Relaxed crystal structures

YGaS3 (Cmc21), relaxed in r2SCAN+rVV10:
{"group": "Cmc2_1", "cell": {"a": 3.852, "b": 19.727, "c": 6.341}, "sites": [["Y", "4a", 0, 0.1663, 0], ["Ga", "4a", 0, 0.3916, 0.0685], ["S", "4a", 0, 0.0606, 0.7111], ["S", "4a", 0, 0.2847, 0.2297], ["S", "4a", 0, 0.3945, 0.7175]]}
